Relaxed structures from a DFT study of a Si dangling bond (backed by two Si and one O) near the interface of Al2O3 on Si(001)

They can include metastable forms and reference structures, such as a clean host or a free molecule. Learned potentials proposed many of the starting structures, and made any amorphous part.

A reaction's end (Al54H5O94Si104, net moment 1 μB), relaxed in r2SCAN:
257
Lattice="10.8885 0 0 0 10.8885 0 0.0498 0.3116 31.9149" pbc="T T T"
O 1.514 4.257 0.042
O 3.993 7.131 0.134
Si 5.876 10.137 0.144
H 6.267 0.71 0.23
Si 0.274 5.3 0.514
Si 5.082 5.963 0.515
Si 8.322 2.646 0.57
Si 2.573 3.114 0.585
Si 7.763 8.723 0.586
Si 10.622 0.461 0.67
Si 3.014 8.288 0.783
Si 1.375 6.963 1.829
Si 6.802 6.982 1.831
Si 1.41 1.543 1.907
Si 9.581 4.198 1.866
Si 4.11 4.301 1.902
Si 9.454 9.711 1.883
Si 4.372 9.721 1.977
Si 6.968 1.542 2.109
Si 2.862 0.185 3.191
Si 8.215 5.617 3.16
Si 0.022 8.336 3.173
Si 0.017 2.865 3.3
Si 5.498 2.936 3.251
Si 2.711 5.622 3.274
Si 8.231 0.132 3.412
Si 5.557 8.291 3.362
Si 1.44 9.697 4.527
Si 4.138 1.558 4.612
Si 1.385 4.248 4.639
Si 6.876 4.286 4.593
Si 4.117 6.952 4.636
Si 9.556 6.983 4.57
Si 9.608 1.512 4.701
Si 6.874 9.648 4.734
Si 0.115 0.142 5.975
Si 5.484 0.177 5.996
Si 2.767 2.892 5.984
Si 8.21 2.904 5.98
Si 0.026 5.627 5.965
Si 5.504 5.614 5.978
Si 2.758 8.337 5.95
Si 8.253 8.302 6.034
Si 4.144 4.249 7.326
Si 9.57 4.259 7.344
Si 1.408 6.98 7.33
Si 4.113 9.687 7.337
Si 9.629 9.688 7.342
Si 1.43 1.514 7.358
Si 6.858 1.536 7.353
Si 6.856 6.956 7.369
Si 2.77 0.145 8.72
Si 8.248 0.162 8.688
Si 0.041 2.877 8.697
Si 5.489 2.9 8.699
Si 2.785 5.609 8.68
Si 8.218 5.601 8.723
Si 0.07 8.336 8.711
Si 5.488 8.333 8.703
Si 4.137 1.52 10.04
Si 1.414 4.246 10.034
Si 6.879 9.688 10.046
Si 9.577 1.519 10.093
Si 6.858 4.239 10.075
Si 4.142 6.954 10.072
Si 9.58 6.993 10.055
Si 1.405 9.684 10.101
Si 5.535 0.193 11.375
Si 2.755 2.858 11.386
Si 8.183 2.865 11.449
Si 0.054 5.624 11.377
Si 5.542 5.621 11.445
Si 2.769 8.302 11.431
Si 8.22 8.331 11.44
Si 0.035 0.148 11.478
Si 4.169 4.184 12.698
Si 9.549 4.299 12.715
Si 4.193 9.697 12.679
Si 1.411 1.528 12.81
Si 1.389 6.94 12.792
Si 6.839 1.494 12.851
Si 6.911 6.974 12.858
Si 9.527 9.689 12.859
Si 2.827 5.522 14.016
Si 10.849 2.946 14.064
Si 5.534 8.427 14.108
Si 2.859 10.999 14.065
Si 5.453 2.871 14.177
Si 8.277 5.576 14.234
Si 10.883 8.281 14.175
Si 8.155 0.152 14.286
Si 4.155 6.976 15.266
Si 1.447 4.194 15.374
Si 1.441 9.681 15.376
Si 9.503 1.664 15.529
Si 6.831 4.202 15.548
Si 4.101 1.479 15.565
Si 9.602 6.944 15.69
Si 6.768 9.687 15.726
Si 0.461 0.608 16.424
Si 2.16 2.285 16.583
Si 2.676 8.14 16.621
Si 5.69 5.91 16.657
Si 0.521 5.807 16.767
Si 7.978 8.102 17.03
Si 5.587 0.436 17.101
Si 7.957 2.73 17.053
O 1.574 7.021 17.164
O 6.854 6.911 17.296
O 6.964 1.384 17.515
H 4.896 5.367 17.776
O 3.604 8.716 17.799
H 0.143 0.319 17.851
O 2.197 2.353 18.246
O 0.434 5.037 18.21
O 8.536 8.753 18.392
O 8.291 3.346 18.485
O 5.177 0.388 18.734
Al 1.613 0.847 19.293
Al 1.061 3.622 19.257
O 1.506 10.023 19.271
Al 7.024 0.887 19.411
Al 3.738 8.261 19.458
O 8.785 0.613 19.607
O 2.501 4.666 19.605
O 5.437 7.607 19.605
O 0.344 2.046 19.693
O 5.41 4.693 19.835
Al 1.165 6.042 19.765
O 7.92 5.608 19.866
Al 8.652 9.636 19.928
Al 6.257 6.146 20.048
O 2.254 7.469 20.005
O 10.695 7.204 20.098
Al 7.636 3.771 20.159
O 6.582 2.291 20.323
O 6.909 10.157 20.288
Al 4.433 0.209 20.422
Al 0.861 8.78 20.351
O 2.883 1.042 20.527
Al 9.834 1.593 20.642
Al 3.901 4.419 20.592
O 0.275 4.67 20.579
Al 9.125 6.625 20.707
O 4.29 9.4 20.695
O 10.177 9.637 20.799
Al 6.031 8.716 20.962
O 8.083 8.106 21.079
O 9.073 3.124 21.175
O 4.134 3.022 21.639
O 6.111 6.604 21.798
O 5.238 0.72 21.925
O 3.407 5.481 22.027
O 10.616 0.93 22.063
Al 2.811 1.899 22.08
Al 5.85 2.491 22.076
O 6.929 4.048 22.057
O 1.385 9.217 22.101
Al 10.443 4.426 22.152
O 9.091 5.679 22.233
O 1.528 3.113 22.4
Al 10.651 10.03 22.517
O 6.233 9.135 22.727
Al 4.654 6.46 22.763
O 7.364 1.667 22.923
Al 8.209 8.445 22.883
Al 6.674 10.929 22.928
Al 8.329 3.112 22.982
Al 2.175 4.638 23.011
O 0.723 5.602 23.055
Al 7.219 5.568 23.099
O 3.976 7.971 23.228
O 10.001 8.302 23.158
O 8.361 10.217 23.266
O 2.181 0.894 23.364
Al 2.417 8.761 23.406
Al 0.435 1.806 23.535
O 10.073 3.166 23.462
Al 10.896 6.988 23.936
O 7.687 7.133 23.949
O 5.27 2.712 23.982
O 5.483 5.554 23.995
Al 4.974 9.17 24.25
O 7.94 4.338 24.31
O 10.781 10.8 24.259
O 2.97 4.141 24.485
O 5.716 10.815 24.499
O 1.449 7.841 24.566
Al 4.746 4.191 24.726
O 3.183 9.735 24.734
Al 9.16 10.477 24.849
Al 2.128 0.42 25.124
Al 5.052 1.402 25.109
O 1.031 2.042 25.335
O 10.255 6.138 25.343
O 5.726 8.219 25.545
Al 8.86 5.058 25.585
Al 7.428 7.678 25.633
O 3.428 1.562 25.725
O 8.603 9.028 25.699
Al 2.338 3.102 25.909
O 8.53 0.6 26.174
Al 2.01 8.441 26.191
O 4.497 4.311 26.504
O 7.735 6.104 26.452
O 1.46 10.219 26.507
O 5.843 1.98 26.587
O 1.827 4.809 26.677
O 3.454 7.359 26.655
O 9.855 4.217 26.796
Al 0.26 5.735 26.903
Al 3.4 5.66 27.06
Al 7.335 1.354 27.181
O 0.793 7.5 27.155
Al 5.139 8.071 27.264
Al 8.25 9.76 27.353
O 7.218 8.311 27.621
Al 4.732 2.83 27.741
Al 0.483 10.904 27.833
O 2.825 2.872 27.87
O 4.547 9.52 27.917
Al 9.624 2.987 27.979
O 9.96 9.764 27.958
O 7.911 2.665 28.153
O 5.618 6.572 28.223
Al 7.59 6.635 28.167
O 7.045 10.864 28.212
O 10.547 1.529 28.355
Al 10.657 8.162 28.451
O 9.393 6.975 28.582
O 0.431 5.264 28.677
Al 1.852 4.243 28.776
O 3.288 5.324 28.847
O 4.51 1.349 28.896
Al 5.357 10.636 28.907
O 5.602 3.803 28.986
O 1.862 11.1 29.057
Al 2.802 1.708 29.313
O 7.915 5.286 29.309
Al 4.981 5.431 29.394
Al 7.307 3.667 29.54
Al 9.765 5.461 29.621
O 9.746 3.543 29.682
O 0.673 8.649 29.787
O 1.449 2.837 29.876
Al 10.739 2.114 30.162
Al 1.405 10.016 30.407
O 5.43 10.135 30.567
O 0.296 0.456 31.022
O 5.499 5.624 31.01
O 3.471 2.613 31.199
O 7.437 3.192 31.199
O 10.321 6.022 31.168
H 8.355 8.57 31.188
H 4.43 2.585 31.334
O 2.502 9.687 31.65
O 9.699 2.01 31.898

A reaction's end (Al54H5O94Si104, net moment 1 μB), relaxed in r2SCAN:
257
Lattice="10.8885 0 0 0 10.8885 0 0.0498 0.3116 31.9149" pbc="T T T"
O 1.547 4.262 0.04
O 4.062 7.08 0.052
Si 8.37 2.573 0.531
Si 0.279 5.299 0.53
Si 6.01 10.456 0.507
Si 5.052 5.885 0.589
Si 7.733 8.776 0.605
Si 10.675 0.425 0.66
Si 3.071 8.251 0.684
Si 2.584 3.262 0.842
Si 9.591 4.15 1.845
Si 1.406 6.975 1.802
Si 6.824 6.951 1.792
Si 6.889 1.348 1.852
Si 1.455 1.5 1.91
Si 9.491 9.697 1.872
Si 4.33 9.664 1.991
Si 4.105 4.389 2.143
Si 8.231 5.582 3.131
Si 2.867 0.144 3.22
Si 5.529 2.824 3.188
Si 0.035 8.311 3.157
Si 8.221 0.13 3.346
Si 0.037 2.843 3.28
Si 2.672 5.712 3.384
Si 5.56 8.243 3.35
Si 6.884 4.22 4.544
Si 1.424 9.673 4.54
Si 4.156 1.525 4.617
Si 9.567 6.95 4.555
Si 9.592 1.497 4.67
Si 1.369 4.235 4.661
Si 4.127 6.979 4.704
Si 6.888 9.632 4.699
Si 0.082 0.124 5.961
Si 5.491 0.145 5.991
Si 2.778 2.867 5.974
Si 8.222 2.885 5.971
Si 0.008 5.61 5.981
Si 5.508 5.558 5.951
Si 8.257 8.273 6.007
Si 2.755 8.352 5.989
Si 1.418 1.496 7.335
Si 6.864 1.514 7.338
Si 4.145 4.221 7.322
Si 6.858 6.92 7.337
Si 1.404 6.961 7.333
Si 9.616 9.662 7.333
Si 9.564 4.239 7.352
Si 4.116 9.689 7.356
Si 2.761 0.144 8.718
Si 8.246 0.141 8.682
Si 0.037 2.853 8.689
Si 5.489 2.873 8.69
Si 2.787 5.588 8.674
Si 8.212 5.585 8.719
Si 0.063 8.318 8.706
Si 5.487 8.298 8.685
Si 4.13 1.51 10.041
Si 1.411 4.226 10.029
Si 6.873 9.663 10.035
Si 9.575 1.498 10.091
Si 6.852 4.22 10.07
Si 4.14 6.933 10.068
Si 9.574 6.978 10.053
Si 1.399 9.67 10.096
Si 5.528 0.17 11.364
Si 2.751 2.846 11.386
Si 8.181 2.848 11.442
Si 0.05 5.607 11.369
Si 5.537 5.603 11.441
Si 2.765 8.286 11.421
Si 8.214 8.316 11.436
Si 0.031 0.131 11.476
Si 4.163 4.172 12.698
Si 9.544 4.284 12.71
Si 4.186 9.68 12.673
Si 1.407 1.514 12.807
Si 6.834 1.475 12.84
Si 1.383 6.927 12.785
Si 6.906 6.959 12.852
Si 9.522 9.674 12.855
Si 2.823 5.513 14.013
Si 10.844 2.934 14.061
Si 5.529 8.413 14.104
Si 2.855 10.983 14.062
Si 5.449 2.852 14.169
Si 8.274 5.564 14.231
Si 10.875 8.267 14.172
Si 8.152 0.139 14.284
Si 4.147 6.967 15.267
Si 1.441 4.187 15.371
Si 1.434 9.667 15.373
Si 9.498 1.653 15.531
Si 6.825 4.189 15.54
Si 4.098 1.464 15.563
Si 9.593 6.935 15.696
Si 6.764 9.671 15.724
Si 0.462 0.601 16.42
Si 2.159 2.28 16.574
Si 2.668 8.132 16.623
Si 5.682 5.895 16.651
Si 0.515 5.799 16.765
Si 7.948 2.723 17.048
Si 7.964 8.089 17.041
Si 5.586 0.42 17.098
O 1.572 7.009 17.181
O 6.843 6.891 17.315
O 6.957 1.377 17.519
H 4.882 5.351 17.766
O 3.59 8.72 17.802
H 0.156 0.318 17.853
O 2.195 2.352 18.241
O 0.424 5.032 18.215
O 8.503 8.743 18.415
O 8.273 3.343 18.483
O 5.188 0.366 18.742
Al 1.071 3.622 19.247
Al 1.609 0.849 19.282
O 1.505 10.023 19.29
Al 7.015 0.886 19.41
Al 3.729 8.271 19.459
O 8.777 0.61 19.608
O 2.514 4.671 19.583
O 5.432 7.623 19.603
O 0.342 2.052 19.689
Al 1.167 6.046 19.745
O 5.441 4.691 19.833
O 7.926 5.619 19.863
Al 8.642 9.639 19.942
Al 6.265 6.165 20.02
O 2.252 7.471 20.013
Al 7.614 3.781 20.145
O 10.694 7.203 20.097
O 6.576 2.289 20.328
O 6.903 10.171 20.341
Al 4.434 0.201 20.424
Al 0.859 8.776 20.358
O 2.889 1.046 20.512
Al 9.825 1.607 20.628
Al 3.915 4.424 20.566
O 0.302 4.674 20.589
Al 9.121 6.64 20.704
O 4.28 9.395 20.719
O 10.171 9.625 20.81
Al 6.024 8.709 20.984
O 8.078 8.111 21.098
O 9.065 3.141 21.165
O 4.135 3.036 21.631
O 6.109 6.619 21.783
O 5.215 0.73 21.941
O 10.606 0.931 22.048
O 3.409 5.495 21.996
Al 2.822 1.897 22.063
Al 5.849 2.496 22.07
O 6.926 4.056 22.064
Al 10.428 4.44 22.142
O 1.381 9.208 22.118
O 9.082 5.699 22.237
O 1.528 3.099 22.387
Al 10.647 10.034 22.518
Al 4.653 6.465 22.746
O 6.216 9.132 22.756
O 7.364 1.667 22.918
Al 8.206 8.443 22.899
Al 6.664 10.928 22.917
Al 8.322 3.118 22.976
Al 2.174 4.639 22.964
O 0.718 5.597 23.066
Al 7.221 5.578 23.097
O 9.996 8.306 23.186
O 2.186 0.881 23.339
O 3.986 7.959 23.276
O 8.347 10.215 23.268
O 10.066 3.175 23.447
Al 2.431 8.765 23.413
Al 0.429 1.818 23.5
Al 10.904 6.99 23.947
O 5.291 2.727 23.976
O 5.485 5.574 23.987
O 7.653 7.147 23.973
O 10.758 10.813 24.25
O 7.946 4.352 24.317
Al 4.985 9.169 24.293
O 2.998 4.12 24.415
O 5.729 10.824 24.515
O 1.47 7.832 24.577
Al 4.753 4.207 24.704
O 3.199 9.743 24.749
Al 9.144 10.474 24.844
Al 2.136 0.444 25.09
Al 5.064 1.42 25.094
O 1.031 2.061 25.29
O 10.232 6.181 25.361
Al 8.857 5.079 25.596
O 3.437 1.578 25.718
Al 7.402 7.681 25.659
O 5.715 8.295 25.677
O 8.562 9.042 25.718
Al 2.298 3.173 25.838
O 8.559 0.595 26.202
Al 2.017 8.45 26.189
O 1.429 10.224 26.435
O 4.489 4.358 26.488
O 1.836 4.934 26.494
O 7.705 6.101 26.473
O 5.87 2.018 26.567
O 9.877 4.239 26.801
O 3.486 7.444 26.784
Al 0.279 5.752 26.901
Al 3.356 5.706 27.041
Al 7.354 1.379 27.174
O 0.815 7.524 27.179
Al 8.233 9.769 27.374
Al 5.197 8.129 27.455
O 2.7 2.913 27.733
Al 4.72 2.877 27.666
O 7.261 8.307 27.707
Al 0.407 10.856 27.74
Al 9.696 2.982 27.967
O 9.94 9.722 27.976
O 7.979 2.673 28.14
Al 7.63 6.61 28.199
O 7.054 10.915 28.242
O 10.629 1.524 28.323
O 5.685 6.588 28.364
O 4.697 9.446 28.419
O 9.458 6.874 28.523
Al 10.658 8.13 28.481
O 0.532 5.212 28.668
O 4.41 1.381 28.773
O 3.317 5.274 28.827
Al 2.674 1.542 28.919
O 5.627 3.782 28.939
Al 1.91 4.184 28.914
O 1.799 10.929 28.92
Al 5.45 10.793 29.142
O 7.953 5.256 29.35
Al 4.993 5.389 29.404
Al 7.325 3.638 29.509
Al 9.834 5.407 29.617
O 9.896 3.516 29.663
O 1.646 2.675 29.925
O 0.583 8.561 29.888
Al 10.835 2.062 30.178
Al 1.411 9.93 30.37
O 5.64 11.064 30.87
O 0.385 0.407 31.009
O 7.509 3.142 31.138
O 5.254 5.271 31.128
O 10.363 6 31.149
H 8.201 8.726 31.128
O 3.885 3.146 31.432
H 4.575 3.936 31.353
H 4.374 2.302 31.483
O 2.665 9.611 31.46
O 9.782 1.978 31.826

A reaction's end (Al54H5O94Si104, net moment 1 μB), relaxed in r2SCAN:
257
Lattice="10.8885 0 0 0 10.8885 0 0.0498 0.3116 31.9149" pbc="T T T"
O 1.32 4.297 0.15
O 3.98 7.056 0.131
Si 8.324 2.589 0.543
Si 5.088 5.914 0.518
Si 6.009 10.398 0.507
Si 0.109 5.364 0.576
Si 7.728 8.735 0.637
Si 10.656 0.471 0.666
Si 2.986 8.213 0.736
Si 2.404 3.257 0.819
Si 6.835 1.333 1.84
Si 9.475 4.18 1.902
Si 1.322 6.97 1.852
Si 6.758 6.976 1.853
Si 9.471 9.71 1.873
Si 1.344 1.551 2.018
Si 4.091 4.336 1.966
Si 4.268 9.669 1.986
Si 2.806 0.157 3.236
Si 5.472 2.824 3.155
Si 8.14 5.601 3.195
Si 10.878 8.336 3.2
Si 8.173 0.134 3.347
Si 2.669 5.648 3.312
Si 10.816 2.879 3.355
Si 5.499 8.279 3.379
Si 4.114 1.535 4.609
Si 6.797 4.216 4.559
Si 9.514 6.967 4.578
Si 1.379 9.687 4.567
Si 9.506 1.504 4.705
Si 1.344 4.247 4.655
Si 4.064 6.961 4.675
Si 6.845 9.646 4.712
Si 0.032 0.139 5.977
Si 5.455 0.161 5.997
Si 2.731 2.875 5.977
Si 8.139 2.895 5.997
Si 5.444 5.566 5.962
Si 10.875 5.622 5.981
Si 2.709 8.341 5.988
Si 8.206 8.29 6.028
Si 1.378 1.503 7.346
Si 4.092 4.229 7.337
Si 9.524 4.248 7.345
Si 6.809 6.923 7.345
Si 6.807 1.522 7.371
Si 1.363 6.971 7.352
Si 4.08 9.684 7.35
Si 9.573 9.673 7.352
Si 2.724 0.142 8.718
Si 8.204 0.15 8.7
Si 5.441 2.889 8.711
Si 10.889 2.868 8.695
Si 2.742 5.596 8.691
Si 8.177 5.592 8.721
Si 0.024 8.331 8.722
Si 5.451 8.308 8.695
Si 4.09 1.512 10.047
Si 1.372 4.234 10.04
Si 6.838 9.668 10.046
Si 9.544 1.508 10.096
Si 6.821 4.229 10.077
Si 4.107 6.94 10.076
Si 9.538 6.983 10.059
Si 1.369 9.677 10.104
Si 5.496 0.179 11.373
Si 2.717 2.851 11.394
Si 8.152 2.857 11.449
Si 5.511 5.613 11.45
Si 10.905 5.617 11.38
Si 2.736 8.294 11.43
Si 8.186 8.322 11.446
Si 10.893 0.141 11.483
Si 4.139 4.175 12.7
Si 9.517 4.29 12.718
Si 4.16 9.685 12.681
Si 1.382 1.519 12.818
Si 6.809 1.48 12.846
Si 1.358 6.933 12.792
Si 6.881 6.965 12.863
Si 9.499 9.679 12.861
Si 2.802 5.518 14.014
Si 10.825 2.942 14.065
Si 5.509 8.424 14.11
Si 2.834 10.989 14.069
Si 5.429 2.86 14.174
Si 8.251 5.57 14.239
Si 10.858 8.276 14.179
Si 8.132 0.145 14.286
Si 4.13 6.971 15.263
Si 1.427 4.189 15.373
Si 1.417 9.675 15.382
Si 9.484 1.657 15.526
Si 6.806 4.192 15.546
Si 4.087 1.466 15.566
Si 9.582 6.937 15.695
Si 6.75 9.678 15.729
Si 0.442 0.606 16.43
Si 2.15 2.281 16.578
Si 2.66 8.139 16.624
Si 5.666 5.903 16.651
Si 0.508 5.804 16.767
Si 7.946 2.729 17.047
Si 7.96 8.094 17.036
Si 5.584 0.43 17.107
O 1.56 7.019 17.175
O 6.839 6.894 17.296
O 6.96 1.382 17.516
H 4.862 5.368 17.766
O 3.603 8.719 17.788
H 0.123 0.317 17.855
O 2.216 2.355 18.239
O 0.429 5.031 18.209
O 8.516 8.752 18.396
O 8.296 3.354 18.469
O 5.191 0.373 18.743
Al 1.082 3.632 19.248
Al 1.627 0.855 19.288
O 1.526 10.03 19.26
Al 7.034 0.887 19.415
Al 3.761 8.271 19.447
O 8.797 0.615 19.601
O 2.526 4.683 19.57
O 5.465 7.633 19.575
O 0.356 2.058 19.67
Al 1.19 6.055 19.746
O 5.444 4.711 19.813
O 7.951 5.624 19.849
Al 8.667 9.639 19.932
Al 6.287 6.17 20.009
O 2.279 7.478 19.997
Al 7.654 3.787 20.145
O 10.721 7.213 20.081
O 6.603 2.305 20.311
Al 0.888 8.787 20.345
O 6.927 10.166 20.321
Al 4.443 0.202 20.429
O 2.897 1.043 20.52
Al 9.851 1.606 20.626
Al 3.928 4.437 20.559
O 0.316 4.685 20.581
Al 9.155 6.634 20.696
O 4.305 9.393 20.709
O 10.203 9.639 20.79
Al 6.051 8.703 20.975
O 8.118 8.113 21.08
O 9.097 3.139 21.159
O 4.155 3.036 21.597
O 6.129 6.645 21.761
O 5.254 0.736 21.918
O 10.659 0.943 22.03
O 6.957 4.071 22.039
O 3.437 5.497 21.997
Al 2.833 1.921 22.059
Al 5.871 2.513 22.053
O 1.414 9.226 22.099
Al 10.478 4.439 22.151
O 9.118 5.692 22.224
O 1.554 3.133 22.384
Al 10.677 10.048 22.502
Al 4.681 6.477 22.736
O 6.255 9.144 22.735
O 7.392 1.682 22.901
Al 8.25 8.453 22.88
Al 6.707 10.938 22.888
Al 8.357 3.127 22.965
Al 2.205 4.658 22.986
O 0.752 5.62 23.057
Al 7.256 5.584 23.087
O 4.015 7.972 23.25
O 10.038 8.314 23.168
O 8.398 10.231 23.216
O 2.212 0.908 23.34
O 10.103 3.167 23.45
Al 2.468 8.791 23.399
Al 0.46 1.799 23.528
O 5.303 2.757 23.922
Al 0.057 7.009 23.948
O 7.693 7.155 23.942
O 5.521 5.581 23.968
O 10.783 10.841 24.228
O 7.987 4.358 24.296
Al 5.024 9.191 24.259
O 3.006 4.164 24.455
O 5.789 10.84 24.488
O 1.505 7.866 24.57
Al 4.778 4.223 24.695
O 3.263 9.784 24.697
Al 9.17 10.504 24.81
Al 2.227 0.46 25.097
Al 5.146 1.449 25.055
O 1.097 2.052 25.322
O 10.298 6.169 25.357
Al 8.91 5.073 25.578
Al 7.44 7.691 25.631
O 5.748 8.296 25.625
O 3.523 1.605 25.686
O 8.597 9.057 25.659
Al 2.379 3.146 25.892
O 8.596 0.623 26.155
Al 2.036 8.453 26.198
O 7.758 6.108 26.424
O 1.507 10.236 26.43
O 5.971 2.077 26.49
O 4.529 4.355 26.471
O 1.876 4.876 26.641
O 3.507 7.442 26.731
O 9.899 4.245 26.811
Al 0.298 5.764 26.935
Al 3.441 5.713 27.058
Al 7.406 1.391 27.151
O 0.841 7.534 27.182
Al 8.294 9.77 27.32
Al 5.226 8.102 27.389
Al 4.776 2.841 27.639
O 7.301 8.305 27.639
Al 0.489 10.922 27.734
O 2.835 2.872 27.791
O 10.001 9.767 27.9
Al 9.693 3.012 28.002
Al 7.65 6.606 28.147
O 7.987 2.663 28.171
O 5.7 6.543 28.234
O 7.127 10.894 28.191
O 10.644 1.564 28.333
O 4.748 9.378 28.407
O 9.463 6.922 28.516
Al 10.672 8.175 28.463
O 4.564 1.3 28.621
O 0.522 5.265 28.703
Al 1.937 4.225 28.779
O 3.348 5.326 28.834
O 5.619 3.777 28.945
O 1.837 11.01 28.939
Al 5.535 10.738 29.048
Al 2.857 1.565 29.161
O 7.975 5.25 29.28
Al 5.032 5.408 29.392
Al 7.307 3.655 29.515
Al 9.824 5.446 29.622
O 9.887 3.548 29.698
O 1.646 2.822 29.898
O 0.55 8.66 29.876
Al 10.897 2.137 30.154
Al 1.419 10.008 30.366
O 5.66 10.949 30.837
O 3.394 1.241 30.914
O 0.4 0.496 31.034
H 4.311 0.834 31.005
O 5.538 5.582 31.018
O 7.495 3.173 31.15
O 10.214 6.078 31.19
H 8.182 8.67 31.164
O 2.562 9.545 31.522
H 3.255 1.99 31.555
O 9.746 2.014 31.902
